Relaxed structures from a DFT study of interstitial O in a stack of monoclinic HfO2(010) between W(110) electrodes

They can include metastable forms and reference structures, such as a clean host or a free molecule. Learned potentials proposed many of the starting structures, and made any amorphous part.

A periodic cell (Hf56O113W75), relaxed in r2SCAN:
244
Lattice="10.59 0 0 -1.6816 10.0883 0 0.0803 -0.7164 30.0287" pbc="T T T"
W 0.774 6.123 0.027
W 6.139 7.515 0.004
W 5.545 2.202 0.078
W 3.215 4.191 0.139
W 8.519 5.468 0.133
W 3.324 6.824 0.067
W 4.105 0.411 2.149
W 6.837 1.088 2.133
W 9.546 1.761 2.135
W -0.266 9.832 2.142
W 1.661 2.422 2.163
W 4.368 3.105 2.22
W 7.087 3.782 2.22
W 9.815 4.436 2.188
W 1.91 5.113 2.223
W 4.667 5.802 2.245
W 7.352 6.476 2.204
W -0.526 7.139 2.203
W 2.183 7.826 2.206
W 4.893 8.502 2.164
W 7.627 9.156 2.16
W 8.072 0.077 4.379
W 0.19 0.749 4.402
W 2.891 1.417 4.405
W 5.617 2.092 4.414
W 8.328 2.759 4.394
W 0.438 3.428 4.424
W 3.148 4.107 4.447
W 5.877 4.788 4.425
W 8.584 5.453 4.438
W 0.698 6.139 4.433
W 3.41 6.81 4.434
W 6.135 7.486 4.412
W 8.84 8.143 4.409
W 0.946 8.828 4.421
W 3.671 9.5 4.396
W 4.118 0.412 6.627
W 6.836 1.08 6.597
W 9.568 1.731 6.626
W 4.376 3.1 6.64
W 4.653 5.815 6.631
W 2.189 7.812 6.641
W 4.923 8.499 6.611
W 7.607 9.133 6.628
W -0.259 9.812 6.646
W 1.65 2.418 6.699
W 7.107 3.78 6.671
W -0.744 4.44 6.656
W 1.901 5.106 6.655
W 7.375 6.44 6.666
W -0.533 7.104 6.68
W 8.349 2.804 8.706
W 0.045 0.682 8.843
W 5.605 2.042 8.847
W 3.172 4.199 8.777
W 3.379 6.785 8.757
W 6.125 7.443 8.818
W 0.866 8.842 8.85
W 3.685 9.472 8.782
W 8.044 0.09 8.886
W 2.922 1.408 8.86
W 5.832 4.727 8.897
W 0.705 6.121 8.898
W 8.809 8.155 8.888
W 0.502 3.39 9.047
W 8.694 5.429 9.071
O 2.336 2.992 10.219
O 0.088 1.82 10.522
O 2.583 0.067 10.574
O 5.734 7.4 10.819
O 3.664 9.358 10.814
O 7.948 0.009 10.865
O 5.7 2.055 10.892
O 5.897 4.497 10.929
O 8.59 5.419 11.063
Hf 7.358 8.528 11.438
Hf 4.033 3.076 11.467
Hf 7.734 3.621 11.57
Hf 1.95 8.673 11.612
Hf 1.033 0.811 11.974
Hf -0.033 5.67 11.961
Hf 6.348 0.548 12.103
Hf 5.521 6.031 12.232
O 1.71 6.871 12.464
O 2.761 1.835 12.564
O 7.917 1.898 12.679
O 4.025 4.54 12.949
O 7.119 7.014 12.903
O 8.523 9.563 12.876
O 9.262 4.33 13.082
O 1.219 4.529 13.106
O 0.565 9.449 13.1
O 3.149 9.56 13.183
O 5.237 1.997 13.348
O 6.672 4.527 13.273
O 5.845 9.454 13.318
O -0.823 6.906 13.36
O 4.288 7.033 13.41
O 0.131 1.837 13.486
Hf 2.66 5.833 14.025
Hf 8.934 0.805 14.129
Hf 3.586 0.823 14.17
Hf 8.128 5.798 14.214
Hf 0.083 3.57 14.561
Hf -0.759 8.604 14.568
Hf 5.363 3.595 14.665
Hf 4.49 8.63 14.689
O 2.712 7.555 15.237
O 3.611 2.55 15.25
O 8.924 2.504 15.256
O 8.158 7.545 15.309
O 2.323 -0.082 15.609
O 10.291 -0.089 15.637
O 1.508 4.963 15.609
O 4.968 -0.057 15.743
O 7.652 -0.057 15.711
O 4.141 4.99 15.668
O 6.814 4.965 15.707
O 9.46 4.957 15.705
O 0.146 7.554 16.044
O 0.975 2.531 16.092
O 6.273 2.502 16.072
O 5.448 7.54 16.07
Hf 2.702 3.593 16.745
Hf 1.862 8.613 16.747
Hf 7.186 8.614 16.741
Hf 8.027 3.547 16.757
Hf 0.969 0.794 17.162
Hf 6.282 0.769 17.21
Hf 0.143 5.823 17.173
Hf 5.429 5.82 17.194
O 2.718 1.827 17.814
O 8.002 1.832 17.863
O 1.863 6.885 17.855
O 7.15 6.88 17.864
O 3.996 4.445 18.212
O 9.3 4.431 18.212
O 3.165 9.468 18.232
O 8.461 9.482 18.188
O 1.352 4.441 18.288
O 6.644 4.419 18.296
O 0.507 9.481 18.271
O 5.814 9.464 18.306
O -0.773 6.867 18.646
O 0.072 1.826 18.668
O 5.358 1.835 18.673
O 4.509 6.876 18.671
Hf 3.623 0.792 19.319
Hf 8.92 0.769 19.338
Hf 2.781 5.834 19.341
Hf 8.071 5.806 19.323
Hf 0.066 3.559 19.77
Hf 5.353 3.571 19.77
Hf -0.752 8.588 19.752
Hf 4.537 8.608 19.784
O 3.605 2.53 20.403
O 8.916 2.514 20.412
O 8.118 7.529 20.421
O 2.811 7.544 20.469
O 2.357 -0.108 20.779
O 7.639 -0.101 20.791
O 1.495 4.964 20.801
O 6.786 4.953 20.784
O 4.988 -0.086 20.89
O 10.289 -0.11 20.861
O 4.138 4.943 20.917
O 9.434 4.946 20.899
O 0.984 2.507 21.235
O 6.257 2.499 21.236
O 0.171 7.548 21.243
O 5.478 7.513 21.22
Hf 2.698 3.569 21.926
Hf 7.977 3.559 21.901
Hf 1.89 8.622 21.93
Hf 7.188 8.57 21.889
Hf 1.004 0.744 22.315
Hf 6.241 0.8 22.372
Hf 0.139 5.82 22.365
Hf 5.412 5.821 22.387
O 2.73 1.824 22.962
O 8.001 1.8 22.972
O 1.856 6.918 23.103
O 7.16 6.877 23.083
O 5.808 9.386 23.324
O 6.598 4.385 23.375
O 9.265 4.388 23.412
O 8.509 9.368 23.386
O 0.534 9.48 23.447
O 3.175 9.486 23.407
O 1.328 4.417 23.452
O 3.939 4.467 23.465
O 0.09 1.765 23.771
O 5.344 1.89 23.881
O -0.734 6.856 23.851
O 4.475 6.881 23.854
Hf 8.902 0.65 24.361
Hf 3.585 0.834 24.533
Hf 2.741 5.828 24.542
Hf 8.095 5.758 24.473
Hf -0.006 3.448 24.931
Hf 4.563 8.678 24.906
Hf 5.277 3.614 25.004
Hf -0.64 8.62 25.016
O 7.386 0.149 25.628
O 9.079 2.188 25.629
O 3.476 2.567 25.659
O 6.685 5.016 25.747
O 2.386 -0.091 25.935
O 4.957 -0.017 25.936
O 1.314 4.972 25.93
O 8.639 7.172 25.95
O 3.102 7.424 25.956
O 10.135 -0.389 26.092
O 9.264 4.637 26.116
O 3.956 4.959 26.227
O 5.86 7.611 26.282
O 0.559 7.595 26.397
O 0.855 2.42 26.497
O 6.135 2.679 26.598
Hf 2.442 3.619 27.098
Hf 1.992 8.913 27.154
Hf -0.205 5.971 27.291
Hf 6.423 0.765 27.373
Hf 9.945 1.263 27.364
Hf 7.52 4.085 27.357
Hf 7.509 8.11 27.361
Hf 4.537 6.587 27.469
O 8.242 -0.27 27.911
O 8.21 2.17 27.908
O 4.028 8.729 27.879
O 0.593 4.324 28.324
O 6.011 5.272 28.261
O 8.548 5.903 28.259
O 4.498 0.823 28.406
O 2.331 2.371 28.742
W 8.165 -0.638 29.933
W 2.999 0.664 29.853
W 8.373 2.157 29.933
W 0.527 2.654 29.937
W 8.952 7.393 29.94
W 3.727 8.66 29.87
W 0.323 -0.061 29.955
W 5.833 4.122 30.012
W 1.026 8.1 29.952
